Relaxed structures from a DFT study of a free-standing (001) film of 4 cation layers cut from monoclinic (P21/c) HfO2; in-plane lattice relaxed, with areas as cut, bare

They can include metastable forms, forms that only their symmetry keeps from distorting, and reference structures, such as a clean host or a free molecule. Many lattices were held, and may come from another functional. Learned potentials proposed many of the starting structures, and made any amorphous part.

A film (8 Hf and 16 O atoms), relaxed in r2SCAN+rVV10 with the lattice free:
24
Lattice="5.0877 -0.3838 0 -0.391 5.0867 0 0 0 23.8" pbc="T T F"
O 3.755 0.562 7.004
O 1.016 3.297 7.004
Hf -0.16 2.123 8.057
Hf 2.189 4.474 8.057
O 1.209 0.755 8.84
O 3.558 3.107 8.84
O 3.74 0.576 9.666
O 1.001 3.312 9.666
Hf 2.395 1.92 10.466
Hf -0.344 4.656 10.466
O 0.861 1.104 11.479
O 3.209 3.456 11.479
O 3.188 1.129 12.321
O 0.449 3.864 12.321
Hf 1.654 0.313 13.334
Hf 4.003 2.664 13.334
O 0.309 1.657 14.134
O 2.657 4.008 14.134
O 2.84 1.478 14.96
O 0.101 4.213 14.96
Hf 4.209 0.111 15.743
Hf 1.47 2.846 15.743
O 0.295 1.671 16.796
O 2.644 4.022 16.796
